Relaxed point defects in CuLi3Ga4Si8O24 (P1)

Each is one defect in a periodic cell, named by the atoms that it adds and removes. Nearby atoms may have rearranged, and its site needn't be the most stable one. Unless it was free, the lattice is the bulk crystal's, which may come from another functional.

O in place of one Si atom (Cu2Ga8Li6O49Si15, charge -3, atomic moments summing to 0.9 μB), loosely relaxed in r2SCAN:
80
Lattice="-9.5562 -0.0107 0.0019 1.7934 -8.6206 -4.9258 -1.8127 -8.6338 4.9418" pbc="T T T"
O 0.421 -8.654 -3.994
Si 0.962 -10.128 -3.713
Ga -0.979 -7.412 -3.673
Si -2.971 -10.077 -3.628
O -7.043 -10.248 -3.209
O -2.404 -8.642 -3.196
O -2.364 -5.842 -3.105
O 0.038 -11.007 -2.737
O -4.849 -6.53 -2.584
O -2.928 -11.054 -2.329
O -5.411 -11.637 -1.77
O -0.592 -7.21 -1.704
O -7.74 -6.041 -1.683
O -0.578 -4.376 -1.69
O -0.601 -13.045 -1.628
O -5.102 -8.932 -1.461
Ga -6.629 -10.046 -1.336
Si 0.017 -2.935 -1.343
Si -3.882 -11.723 -1.198
Si -0.05 -11.594 -1.153
Li -1.8 -8.678 -1.159
Si -4.704 -7.418 -1.229
Ga -1.919 -5.651 -1.221
Li -6.81 -4.437 -1.201
Si -3.873 -3.004 -1.17
Ga -1.864 -14.352 -1.121
O -7.973 -8.729 -1.133
Si -8.598 -7.26 -1.13
Li -7.261 -13.518 -0.835
O -3.357 -13.177 -0.82
O -3.344 -4.455 -0.771
O -7.989 -2.905 -0.781
O -7.992 -11.527 -0.706
O -3.158 -7.248 -0.68
O -0.951 -10.305 -0.575
O -0.931 -2.196 -0.263
O -5.688 -15.255 -0.135
O -5.648 -6.746 -0.092
O -8.395 -14.866 0.017
O -3.782 -10.879 0.197
O -3.775 -2.09 0.167
O -8.66 -6.864 0.451
O -1.676 -14.612 0.734
O -0.522 -12.014 0.708
O -6.265 -10.16 0.685
O -1.526 -5.785 0.712
O -6.272 -1.58 0.676
O -6.172 -4.355 0.766
O -6.264 -12.979 0.911
O -1.373 -8.536 0.973
Si -0.866 -10.091 1.102
Li -2.606 -13.047 1.24
Ga -7.53 -11.578 1.233
Cu -7.584 -8.464 1.206
Si -5.61 -5.786 1.211
Ga -7.561 -3.075 1.2
Si -5.708 -14.435 1.264
Si -4.718 -10.103 1.269
Ga -2.803 -7.392 1.281
Si -9.54 -5.784 1.272
O -8.972 -4.316 1.341
Li -2.739 -4.262 1.367
Cu -9.42 -14.702 1.456
O -9.07 -12.653 1.557
O -8.875 -10.071 1.74
O -4.189 -8.655 1.652
O -4.077 -5.848 1.795
O -1.894 -10.645 2.27
O -6.579 -6.426 2.346
O -4.733 -10.963 2.646
O -9.472 -6.463 2.715
O -7.22 -11.578 3.192
O -2.42 -7.239 3.223
O -7.118 -8.792 3.307
Ga -8.567 -9.965 3.729
Si -6.54 -7.347 3.686
Li -3.596 -8.814 3.788
Si -10.408 -7.285 3.768
O -9.967 -8.782 4.007
O -5.016 -7.424 4.228

Li in place of one O atom (Cu2Ga8Li7O47Si16, charge +1), loosely relaxed in r2SCAN:
80
Lattice="-9.5562 -0.0107 0.0019 1.7934 -8.6206 -4.9258 -1.8127 -8.6338 4.9418" pbc="T T T"
O 0.217 -8.579 -4.072
Si 0.875 -10.015 -3.827
Si -3.017 -9.995 -3.728
Cu -5.965 -8.314 -3.655
Ga -1.138 -7.308 -3.611
O -7.142 -10.107 -3.252
O -2.502 -8.583 -3.192
O -2.434 -5.769 -3.111
O -0.053 -10.971 -2.89
O -2.944 -11.042 -2.484
O -4.932 -6.215 -2.469
O -7.812 -6.369 -2.092
O -5.45 -11.491 -1.817
O -5.369 -8.686 -1.667
O -0.746 -7.171 -1.678
O -0.595 -4.422 -1.608
O -0.589 -13.062 -1.53
Si -0.005 -11.588 -1.374
Si 0.013 -2.982 -1.372
Li -6.701 -13.025 -1.336
Si -3.896 -11.557 -1.26
Ga -6.779 -9.92 -1.267
Li -6.736 -4.419 -1.303
Si -3.902 -2.973 -1.261
Ga -2.039 -14.253 -1.154
Li -2.025 -8.673 -1.172
Si -4.872 -7.236 -1.193
Ga -2.015 -5.623 -1.166
O -8.253 -8.797 -1.052
Si -8.746 -7.292 -1.113
O -8.018 -11.512 -0.787
O -8.009 -2.887 -0.801
O -3.375 -12.966 -0.716
O -3.378 -4.361 -0.678
O -3.375 -15.795 -0.628
O -3.321 -7.197 -0.626
O -0.947 -10.661 -0.414
O -0.915 -1.995 -0.444
O -3.844 -1.834 -0.063
O -5.878 -15.39 -0.036
O -3.817 -10.532 0.01
O -5.828 -6.701 0.004
O -8.701 -15.236 0.382
O -8.7 -6.596 0.351
O -6.35 -1.428 0.598
O -6.282 -12.935 0.709
O -6.324 -10.02 0.716
O -6.234 -4.222 0.694
O -1.651 -14.427 0.782
O -1.617 -5.762 0.773
O -1.503 -8.54 0.971
Ga -7.665 -11.721 1.147
Si -0.863 -10.001 1.059
Si -5.787 -14.365 1.238
Si -4.749 -10.051 1.241
Si -5.766 -5.648 1.247
Ga -7.634 -3.012 1.171
Li -2.972 -12.95 1.281
Ga -2.933 -7.264 1.287
Si -9.617 -5.684 1.319
Li -2.874 -4.27 1.333
Si -9.675 -14.344 1.366
O -9.117 -12.862 1.547
O -9.076 -4.192 1.469
O -8.888 -10.138 1.648
O -4.219 -5.769 1.829
O -4.142 -8.695 1.875
O -1.813 -10.842 2.117
Cu -7.233 -8.809 2.154
O -4.72 -11.116 2.481
O -6.749 -6.039 2.486
O -9.569 -6.272 2.847
Li -2.38 -9.161 2.963
O -7.249 -11.546 3.091
O -2.506 -7.149 3.225
Si -6.706 -7.224 3.637
Ga -8.634 -9.979 3.659
O -10.086 -8.743 3.819
Si -10.515 -7.189 3.78
Li -4.452 -8.934 4.081

Li in place of one O atom (Cu2Ga8Li7O47Si16, charge -1), loosely relaxed in r2SCAN:
80
Lattice="-9.5562 -0.0107 0.0019 1.7934 -8.6206 -4.9258 -1.8127 -8.6338 4.9418" pbc="T T T"
O 0.182 -8.608 -4.127
O -4.664 -10.003 -3.941
Si 0.853 -10.032 -3.847
Cu -5.819 -8.326 -3.713
Ga -1.148 -7.316 -3.651
Si -3.067 -10.028 -3.644
O -7.192 -10.108 -3.222
O -2.463 -8.616 -3.177
O -2.432 -5.766 -3.133
O -0.085 -10.983 -2.909
O -4.902 -6.312 -2.568
O -2.899 -11.059 -2.389
O -7.795 -6.394 -2.11
O -5.452 -11.483 -1.749
O -0.742 -7.168 -1.695
O -0.582 -4.44 -1.65
O -0.585 -13.064 -1.537
O -5.424 -8.655 -1.526
Li -6.666 -13.018 -1.353
Si -0.028 -11.579 -1.38
Si 0.034 -3 -1.372
Li -6.747 -4.344 -1.256
Ga -2.043 -14.241 -1.158
Si -3.899 -11.556 -1.201
Ga -6.804 -9.932 -1.24
Li -2.004 -8.7 -1.165
Si -4.884 -7.194 -1.194
Ga -1.987 -5.631 -1.181
Si -3.93 -3.043 -1.245
O -8.286 -8.802 -1.077
Si -8.743 -7.292 -1.125
O -8.039 -11.516 -0.817
O -3.335 -15.726 -0.65
O -8.042 -2.963 -0.735
O -3.343 -12.947 -0.643
O -3.327 -7.177 -0.636
O -3.264 -4.356 -0.621
O -1.016 -10.664 -0.46
O -0.941 -2.065 -0.434
O -5.804 -15.388 -0.125
O -5.816 -6.493 -0.067
O -3.979 -1.913 -0.026
O -3.824 -10.538 0.07
O -8.68 -6.567 0.322
O -8.703 -15.276 0.376
O -6.299 -12.975 0.62
O -6.332 -10.088 0.731
O -6.155 -4.069 0.706
O -1.642 -14.453 0.787
O -1.581 -5.781 0.772
O -1.513 -8.556 0.932
Si -0.858 -10.023 1.034
Si -5.769 -14.385 1.157
Ga -7.68 -11.727 1.161
Si -5.737 -5.514 1.235
Ga -7.644 -2.967 1.196
Li -2.907 -12.961 1.306
Si -4.775 -10.037 1.276
Ga -2.923 -7.262 1.274
Si -9.591 -5.708 1.34
Li -2.813 -4.258 1.33
Si -9.667 -14.368 1.353
O -9.156 -12.878 1.476
O -8.883 -10.183 1.465
O -9.044 -4.226 1.549
O -4.201 -5.723 1.805
O -4.111 -8.683 1.855
O -1.81 -10.864 2.11
Cu -7.105 -8.807 2.181
O -6.71 -5.757 2.521
O -4.73 -11.041 2.566
O -9.573 -6.363 2.837
O -7.145 -11.943 2.985
Li -2.468 -9.205 2.972
O -2.551 -7.086 3.195
Si -6.637 -7.13 3.476
Ga -8.552 -9.745 3.742
O -10.317 -8.793 3.803
Si -10.581 -7.224 3.77
Li -4.641 -8.954 4.021

Li in place of one O atom (Cu2Ga8Li7O47Si16, charge -3), loosely relaxed in r2SCAN:
80
Lattice="-9.5562 -0.0107 0.0019 1.7934 -8.6206 -4.9258 -1.8127 -8.6338 4.9418" pbc="T T T"
Cu -4.311 -8.253 -4.611
O 0.281 -8.649 -4.15
Si 0.872 -10.098 -3.809
O -4.601 -10.1 -3.682
Ga -1.145 -7.427 -3.714
Si -3.011 -10.176 -3.478
O -7.172 -10.199 -3.202
O -2.323 -5.878 -3.163
O -2.252 -8.833 -2.993
O -0.062 -10.978 -2.798
O -4.839 -6.35 -2.684
O -2.862 -11.216 -2.232
O -7.691 -6.575 -2.185
O -5.452 -11.559 -1.653
O -0.667 -7.217 -1.732
O -0.506 -4.512 -1.632
O -0.534 -13.11 -1.508
Li -6.706 -13.015 -1.437
O -5.342 -8.674 -1.448
Si 0 -11.629 -1.297
Ga -6.715 -9.935 -1.298
Si -4.825 -7.196 -1.287
Li -6.766 -4.314 -1.269
Si -3.964 -3.032 -1.277
Si -0.012 -3.014 -1.348
Ga -2.033 -14.243 -1.171
Si -8.684 -7.366 -1.177
Ga -1.922 -5.694 -1.24
Si -3.92 -11.637 -1.066
O -8.266 -8.889 -1.054
Li -1.886 -8.707 -1.128
O -3.216 -4.36 -0.826
O -3.296 -15.719 -0.688
O -8.014 -11.618 -0.722
O -3.257 -7.138 -0.727
O -8.076 -2.948 -0.746
O -3.298 -12.993 -0.503
O -5.814 -14.319 -0.378
O -1.019 -10.756 -0.38
O -1.013 -2.29 -0.296
O -5.727 -6.422 -0.178
O -3.989 -2.127 0.144
O -8.669 -15.357 0.239
O -3.883 -10.616 0.207
O -8.616 -6.599 0.257
O -6.177 -4.088 0.641
O -6.407 -10.058 0.667
O -1.538 -5.788 0.712
O -1.538 -14.497 0.789
O -1.561 -8.596 0.832
Si -1.011 -10.077 1.107
Si -5.661 -14.16 1.229
Ga -2.898 -7.243 1.207
Si -5.66 -5.5 1.167
Li -2.787 -4.179 1.228
Ga -7.609 -2.951 1.175
Si -9.543 -14.489 1.299
Li -2.719 -13.017 1.337
Ga -7.649 -11.647 1.251
Si -4.881 -9.901 1.266
Si -9.55 -5.779 1.298
O -5.945 -12.59 1.367
O -8.942 -13.035 1.537
O -9.039 -10.281 1.586
O -4.275 -8.463 1.608
O -8.982 -4.319 1.584
O -4.112 -5.605 1.71
Cu -7.268 -8.442 1.934
O -1.947 -11.006 2.086
O -6.576 -5.82 2.436
O -9.613 -6.572 2.715
O -4.899 -10.566 2.78
O -2.601 -7.064 3.136
O -7.3 -11.656 3.161
Ga -8.71 -9.68 3.533
O -10.576 -8.958 3.619
Li -3.597 -8.676 3.645
Si -10.642 -7.377 3.691
Si -6.796 -6.985 3.68
Li -6.203 -9.217 3.864

Li in place of one O atom (Cu2Ga8Li7O47Si16, charge -2, atomic moments summing to 0.7 μB), loosely relaxed in r2SCAN:
80
Lattice="-9.5562 -0.0107 0.0019 1.7934 -8.6206 -4.9258 -1.8127 -8.6338 4.9418" pbc="T T T"
O 0.249 -8.66 -4.159
Si 0.862 -10.091 -3.776
O -4.616 -10.109 -3.702
Ga -1.107 -7.375 -3.694
Si -3.031 -10.131 -3.476
O -7.182 -10.192 -3.177
O -2.344 -5.831 -3.155
O -2.365 -8.717 -3.071
O -0.083 -10.967 -2.779
O -4.832 -6.443 -2.726
O -2.854 -11.135 -2.208
O -7.709 -6.606 -2.209
O -5.459 -11.579 -1.654
O -0.685 -7.21 -1.739
O -0.528 -4.497 -1.636
O -0.56 -13.116 -1.527
Li -6.681 -13.086 -1.41
O -5.331 -8.713 -1.412
Si -0.012 -11.644 -1.288
Ga -6.736 -9.931 -1.278
Si -4.837 -7.223 -1.292
Li -6.755 -4.303 -1.267
Si -0.013 -3.018 -1.339
Ga -2.049 -14.273 -1.183
Li -1.948 -8.661 -1.158
Si -8.7 -7.369 -1.177
Ga -1.968 -5.665 -1.231
Si -3.995 -2.976 -1.224
Si -3.92 -11.635 -1.079
O -8.287 -8.892 -1.027
O -3.293 -4.346 -0.82
O -3.371 -15.718 -0.662
O -8.029 -11.631 -0.708
O -3.275 -7.128 -0.72
O -8.066 -2.91 -0.749
O -3.313 -13.011 -0.553
O -5.823 -14.504 -0.348
O -1.007 -10.791 -0.329
O -0.997 -2.254 -0.294
O -5.75 -6.413 -0.215
Cu -6.172 -16.962 0.166
O -8.67 -15.261 0.22
O -3.895 -10.666 0.227
O -8.63 -6.569 0.234
O -3.968 -2.054 0.158
O -6.167 -4.069 0.628
O -6.425 -10.051 0.707
O -1.56 -5.767 0.707
O -1.567 -14.499 0.783
O -1.563 -8.574 0.818
Si -1.007 -10.044 1.113
Si -5.684 -5.501 1.136
Si -5.687 -14.177 1.234
Ga -7.691 -11.649 1.244
Ga -2.922 -7.242 1.212
Ga -7.613 -2.965 1.224
Si -9.571 -14.463 1.31
Li -2.768 -13.005 1.309
O -6.061 -12.635 1.279
Si -4.879 -9.928 1.273
Si -9.564 -5.76 1.276
Li -2.809 -4.21 1.279
O -9.013 -12.996 1.599
O -9.03 -10.209 1.637
O -4.247 -8.509 1.634
O -8.999 -4.299 1.573
O -4.15 -5.64 1.712
Cu -7.203 -8.559 2.019
O -1.955 -10.921 2.136
O -6.633 -5.789 2.399
O -9.605 -6.559 2.694
O -4.87 -10.624 2.773
O -2.615 -7.068 3.14
O -7.32 -11.555 3.162
Li -2.985 -9.065 3.532
Ga -8.802 -9.796 3.586
Si -6.772 -7.012 3.568
O -10.615 -8.91 3.653
Si -10.641 -7.316 3.691
Li -5.502 -9.026 3.907

Li in place of one Ga atom (Cu2Ga7Li7O48Si16, charge -2), relaxed in r2SCAN:
80
Lattice="-9.5562 -0.0107 0.0019 1.7934 -8.6206 -4.9258 -1.8127 -8.6338 4.9418" pbc="T T T"
O 0.346 -8.536 -4.017
Cu -5.72 -8.46 -3.896
Si 0.919 -10.015 -3.808
Si -2.99 -10.034 -3.692
Ga -1.085 -7.338 -3.632
O -7.12 -10.157 -3.205
O -2.433 -8.607 -3.184
O -2.372 -5.758 -3.118
O -0.037 -10.916 -2.84
O -4.862 -6.242 -2.513
O -2.859 -11.023 -2.382
O -7.765 -6.344 -2.092
O -5.395 -11.511 -1.793
O -5.324 -8.681 -1.675
O -0.691 -7.173 -1.686
O -0.586 -4.412 -1.594
O -0.563 -13.031 -1.539
Li -6.706 -12.976 -1.3
Si 0.008 -11.553 -1.335
Ga -6.707 -9.949 -1.282
Li -6.699 -4.243 -1.296
Si 0.037 -2.953 -1.344
Si -3.858 -11.55 -1.213
Si -4.805 -7.241 -1.227
Ga -1.971 -5.613 -1.169
Si -3.868 -2.954 -1.241
Ga -1.978 -14.229 -1.143
Li -1.948 -8.733 -1.143
Si -8.695 -7.276 -1.144
O -8.172 -8.768 -1.047
O -8.006 -11.507 -0.779
O -3.339 -12.972 -0.683
O -3.298 -4.361 -0.7
O -8.037 -3.007 -0.735
O -3.235 -15.779 -0.622
O -3.257 -7.192 -0.646
O -0.951 -10.65 -0.382
O -0.925 -2.057 -0.37
O -5.756 -15.319 -0.056
O -5.757 -6.665 -0.046
O -3.787 -10.538 0.065
O -3.797 -1.973 0.063
O -8.684 -15.188 0.352
O -8.655 -6.639 0.371
O -6.294 -10.116 0.629
O -6.252 -12.911 0.705
O -6.176 -4.25 0.75
O -6.314 -1.499 0.744
O -1.599 -14.393 0.805
O -1.561 -5.768 0.777
O -1.461 -8.544 0.921
Si -0.858 -10.02 1.142
Ga -7.568 -2.984 1.125
Si -5.724 -14.324 1.224
Ga -7.622 -11.611 1.216
Si -4.781 -10.007 1.248
Si -5.687 -5.676 1.244
Li -2.856 -12.87 1.343
Ga -2.871 -7.335 1.306
Li -2.852 -4.229 1.302
Si -9.61 -14.315 1.359
Cu -7.862 -8.361 1.441
Si -9.581 -5.708 1.363
O -9.057 -12.843 1.534
O -8.884 -10.148 1.621
O -8.97 -4.26 1.581
O -4.253 -8.574 1.738
O -4.143 -5.744 1.817
O -1.822 -10.928 2.098
O -4.687 -11.004 2.535
O -6.637 -6.18 2.463
O -9.582 -6.367 2.844
O -7.155 -11.667 3.076
O -6.979 -8.708 3.227
O -2.519 -7.147 3.238
Li -8.517 -9.92 3.649
Si -6.567 -7.267 3.695
Li -3.765 -8.698 3.77
Si -10.527 -7.296 3.805
O -10.039 -8.775 3.948

Li in place of one Si atom (Cu2Ga8Li7O48Si15, charge -3), loosely relaxed in r2SCAN:
80
Lattice="-9.5562 -0.0107 0.0019 1.7934 -8.6206 -4.9258 -1.8127 -8.6338 4.9418" pbc="T T T"
O 0.337 -8.499 -3.991
Si -2.882 -10.108 -3.855
Si 0.915 -9.978 -3.801
Cu -5.775 -8.436 -3.754
Ga -1.119 -7.336 -3.565
O -7.119 -10.17 -3.22
O -2.437 -8.708 -3.197
O -2.437 -5.774 -3.047
O -0.051 -10.913 -2.881
O -2.802 -11.319 -2.757
O -4.931 -6.117 -2.376
O -7.818 -6.3 -2.071
O -5.328 -11.501 -1.917
O -5.426 -8.581 -1.798
O -0.746 -7.16 -1.664
O -0.613 -13.023 -1.554
Si 0.017 -11.569 -1.381
Si -3.744 -11.469 -1.382
O -0.576 -4.421 -1.428
Li -6.668 -4.32 -1.36
Si -3.749 -3.003 -1.354
Si -0.032 -2.926 -1.371
Li -6.635 -12.959 -1.325
Ga -6.707 -9.921 -1.233
Si -4.861 -7.224 -1.166
Ga -2.038 -14.193 -1.087
O -8.227 -8.772 -1.142
Li -2.239 -8.847 -1.087
Si -8.739 -7.28 -1.125
Ga -2.038 -5.599 -1.091
O -8.007 -11.588 -0.858
O -8.032 -2.851 -0.806
O -3.365 -12.887 -0.682
O -3.314 -7.185 -0.619
O -3.435 -4.399 -0.567
O -3.336 -15.759 -0.549
O -3.492 -10.221 -0.467
O -0.849 -10.639 -0.381
O -0.897 -1.948 -0.401
O -3.689 -1.827 -0.177
O -5.829 -15.39 0.082
O -5.82 -6.774 0.064
O -8.71 -6.602 0.348
O -8.697 -15.081 0.38
O -6.353 -10.21 0.549
O -6.238 -1.565 0.541
O -6.346 -4.356 0.64
O -6.318 -12.977 0.67
O -1.639 -14.344 0.837
O -1.634 -5.796 0.84
O -1.414 -8.519 0.984
Ga -7.544 -11.564 1.12
Li -4.414 -10.228 1.074
Si -0.885 -10.013 1.117
Ga -7.627 -3.039 1.142
Si -5.793 -14.324 1.31
Si -5.799 -5.703 1.299
Si -9.654 -14.241 1.395
Li -3.263 -12.664 1.382
Ga -2.9 -7.384 1.364
Si -9.625 -5.727 1.352
Li -3.053 -4.246 1.386
O -9.057 -4.249 1.537
O -9.032 -12.789 1.589
O -8.937 -10.13 1.739
Cu -6 -8.736 1.864
O -4.133 -8.589 1.872
O -4.275 -5.721 1.906
O -1.845 -10.954 2.057
O -4.521 -11.471 2.421
O -6.778 -6.091 2.562
O -9.569 -6.367 2.853
O -7.154 -11.513 3.083
O -7.265 -8.614 3.308
O -2.502 -7.113 3.326
Ga -8.554 -9.969 3.6
Li -3.809 -8.746 3.754
Si -6.663 -7.204 3.766
Si -10.523 -7.206 3.861
O -9.946 -8.685 4.109

Cu in place of one O atom (Cu3Ga8Li6O47Si16, charge +1), loosely relaxed in r2SCAN:
80
Lattice="-9.5562 -0.0107 0.0019 1.7934 -8.6206 -4.9258 -1.8127 -8.6338 4.9418" pbc="T T T"
O 0.349 -8.515 -4.013
Si -2.962 -9.994 -3.76
Si 0.918 -9.998 -3.818
Cu -5.88 -8.338 -3.673
Ga -1.071 -7.307 -3.613
O -7.1 -10.148 -3.245
O -2.436 -8.589 -3.221
O -2.385 -5.769 -3.081
O -0.037 -10.932 -2.885
O -2.874 -11.057 -2.529
O -4.892 -6.198 -2.445
O -7.786 -6.32 -2.032
O -5.38 -11.496 -1.841
O -5.343 -8.671 -1.685
O -0.697 -7.184 -1.658
O -0.534 -13.046 -1.549
O -0.571 -4.431 -1.505
Si 0.017 -11.559 -1.376
Si -0.009 -2.951 -1.366
Li -6.659 -13.01 -1.314
Si -3.827 -11.533 -1.287
Ga -6.718 -9.944 -1.282
Li -6.743 -4.406 -1.325
Si -3.815 -3.026 -1.29
Li -1.992 -8.707 -1.16
Si -4.84 -7.235 -1.179
Ga -1.972 -14.197 -1.132
Si -8.701 -7.312 -1.106
Ga -1.969 -5.661 -1.134
O -8.179 -8.803 -1.044
O -7.995 -11.516 -0.806
O -8.01 -2.877 -0.81
O -3.309 -12.921 -0.692
O -3.341 -4.392 -0.652
O -3.268 -15.715 -0.626
O -3.297 -7.21 -0.598
O -0.935 -10.653 -0.416
O -0.917 -1.989 -0.415
O -3.803 -1.81 -0.144
O -5.811 -15.333 -0.022
O -3.742 -10.464 -0.046
O -5.801 -6.694 0.018
O -8.683 -15.219 0.403
O -8.67 -6.746 0.454
O -6.278 -10.155 0.645
O -6.181 -4.203 0.638
O -6.297 -1.447 0.581
O -6.24 -12.927 0.721
O -1.598 -14.376 0.821
O -1.58 -5.798 0.796
O -1.518 -8.558 0.948
Ga -7.609 -11.668 1.116
Si -0.94 -10.035 1.09
Si -4.724 -10.09 1.184
Si -5.695 -5.608 1.227
Ga -7.598 -3.018 1.151
Si -5.741 -14.337 1.276
Li -2.907 -12.882 1.333
Ga -2.925 -7.351 1.339
Si -9.6 -5.715 1.348
Li -2.819 -4.301 1.347
Si -9.621 -14.316 1.403
O -8.999 -4.252 1.474
O -9.023 -12.849 1.582
O -8.942 -10.118 1.662
Cu -7.894 -8.227 1.84
O -4.167 -5.757 1.831
O -4.293 -8.686 1.863
O -1.848 -10.978 2.058
O -4.652 -11.188 2.421
O -6.682 -5.93 2.5
O -9.553 -6.326 2.867
O -7.164 -11.489 3.056
Cu -6.349 -9.2 3.187
O -2.501 -7.149 3.259
Ga -8.654 -10.003 3.633
Si -6.609 -7.07 3.672
Li -3.615 -8.66 3.85
Si -10.518 -7.227 3.819
O -9.988 -8.729 3.938

Cu in place of one O atom (Cu3Ga8Li6O47Si16, charge -1), loosely relaxed in r2SCAN:
80
Lattice="-9.5562 -0.0107 0.0019 1.7934 -8.6206 -4.9258 -1.8127 -8.6338 4.9418" pbc="T T T"
O 0.316 -8.557 -4.09
O -4.635 -10.014 -3.884
Si 0.885 -10.03 -3.835
Cu -5.682 -8.319 -3.789
Ga -1.068 -7.314 -3.661
Si -3.037 -10.018 -3.624
O -7.153 -10.169 -3.226
O -2.405 -8.609 -3.187
O -2.349 -5.756 -3.118
O -0.074 -10.922 -2.864
O -4.837 -6.286 -2.581
O -2.847 -11.063 -2.387
O -7.74 -6.391 -2.057
O -5.403 -11.505 -1.746
O -0.675 -7.185 -1.685
O -5.381 -8.633 -1.57
O -0.52 -4.472 -1.586
O -0.494 -13.043 -1.531
Si 0.015 -11.544 -1.356
Si -0.022 -2.974 -1.363
Li -6.624 -13.011 -1.303
Ga -6.724 -9.948 -1.271
Li -6.709 -4.268 -1.306
Si -3.825 -3.04 -1.274
Si -3.853 -11.521 -1.185
Li -1.951 -8.708 -1.157
Si -4.815 -7.188 -1.217
Ga -1.926 -5.655 -1.171
Ga -1.97 -14.141 -1.144
O -8.22 -8.837 -1.082
Si -8.689 -7.332 -1.121
O -7.999 -11.504 -0.798
O -3.262 -7.157 -0.659
O -8.065 -2.911 -0.742
O -3.185 -15.619 -0.634
O -3.289 -12.897 -0.604
O -3.197 -4.352 -0.639
O -1.001 -10.674 -0.436
O -1 -2.162 -0.355
O -5.706 -15.301 -0.133
O -5.743 -6.506 -0.074
O -3.985 -1.901 -0.051
O -3.795 -10.456 0.043
O -8.674 -15.359 0.394
O -8.619 -6.764 0.429
O -6.211 -12.927 0.647
O -6.318 -10.095 0.677
O -6.147 -4.081 0.665
O -1.551 -14.404 0.823
O -1.513 -5.809 0.778
O -1.513 -8.558 0.885
Si -0.943 -10.043 1.071
Si -5.681 -14.336 1.172
Ga -7.606 -11.669 1.153
Si -4.775 -9.972 1.245
Si -5.64 -5.496 1.198
Ga -7.614 -2.99 1.207
Li -2.81 -12.905 1.346
Ga -2.885 -7.294 1.279
Li -2.71 -4.259 1.326
Si -9.578 -14.382 1.385
Si -9.546 -5.793 1.385
O -9.002 -12.917 1.516
O -8.952 -10.178 1.537
O -8.938 -4.337 1.588
O -4.242 -8.542 1.736
Cu -7.64 -8.317 1.722
O -4.115 -5.627 1.779
O -1.854 -10.98 2.064
O -4.666 -10.999 2.526
O -6.592 -5.86 2.47
O -9.572 -6.498 2.858
O -7.07 -11.854 2.98
O -2.581 -7.029 3.201
Cu -6.72 -9.275 3.525
Si -6.482 -7.119 3.549
Ga -8.879 -9.802 3.679
Li -3.75 -8.562 3.745
O -10.53 -8.89 3.78
Si -10.645 -7.306 3.783

Cu in place of one O atom (Cu3Ga8Li6O47Si16, charge -3), loosely relaxed in r2SCAN:
80
Lattice="-9.5562 -0.0107 0.0019 1.7934 -8.6206 -4.9258 -1.8127 -8.6338 4.9418" pbc="T T T"
O 0.318 -8.539 -4.087
O -4.603 -10.037 -3.921
Si 0.889 -10.008 -3.816
Cu -5.771 -8.326 -3.692
Ga -1.117 -7.33 -3.704
Si -2.989 -10.113 -3.62
O -7.153 -10.105 -3.189
O -2.384 -8.668 -3.228
O -2.382 -5.819 -3.172
O -0.053 -10.877 -2.82
O -4.848 -6.376 -2.593
O -2.894 -10.99 -2.248
O -7.765 -6.343 -2.094
O -5.437 -11.504 -1.739
O -0.691 -7.165 -1.708
O -0.445 -4.442 -1.579
O -0.58 -13.008 -1.502
O -5.393 -8.65 -1.548
Li -6.679 -13.006 -1.35
Si -3.796 -2.921 -1.378
Si 0.044 -2.933 -1.357
Si -0.015 -11.534 -1.327
Li -6.697 -4.292 -1.256
Ga -6.732 -9.953 -1.2
Li -1.988 -8.738 -1.163
Si -4.806 -7.216 -1.191
Ga -1.939 -5.59 -1.216
Ga -2.042 -14.145 -1.147
Si -3.912 -11.48 -1.089
Si -8.709 -7.263 -1.131
O -8.186 -8.748 -0.99
O -8.029 -11.509 -0.795
O -3.219 -4.379 -0.759
O -3.265 -15.691 -0.699
O -3.253 -7.194 -0.659
O -8.004 -2.852 -0.726
O -3.362 -12.9 -0.576
O -0.963 -10.613 -0.385
O -0.942 -2.114 -0.349
O -5.742 -15.457 -0.132
O -5.743 -6.517 -0.059
O -3.849 -10.421 0.109
O -3.879 -2.365 0.29
O -8.693 -15.239 0.386
O -8.651 -6.6 0.376
O -6.326 -13.086 0.534
O -6.301 -10.245 0.653
O -6.207 -4.111 0.684
O -1.624 -14.424 0.794
O -1.565 -5.759 0.767
O -1.365 -8.47 0.912
Si -5.728 -14.429 1.137
Si -0.848 -9.971 1.117
Li -2.963 -4.038 1.145
Ga -7.577 -11.723 1.173
Si -5.673 -5.505 1.222
Ga -7.608 -2.954 1.227
Ga -2.839 -7.302 1.28
Si -9.655 -14.315 1.354
Li -3.082 -12.769 1.389
Si -9.603 -5.685 1.35
O -9.135 -12.828 1.461
Si -4.809 -10.065 1.486
O -9.012 -4.223 1.549
O -8.86 -10.115 1.577
Cu -7.704 -8.271 1.641
O -4.073 -8.608 1.762
O -4.148 -5.633 1.804
O -1.775 -10.857 2.122
O -4.433 -11.513 2.276
O -6.631 -5.81 2.507
O -9.584 -6.34 2.848
O -7.042 -12.11 2.927
Cu -6.412 -9.396 3.124
O -2.535 -7.052 3.228
Si -6.592 -7.183 3.463
Li -3.812 -8.565 3.711
Ga -8.559 -9.795 3.788
Si -10.577 -7.231 3.795
O -10.197 -8.768 3.882
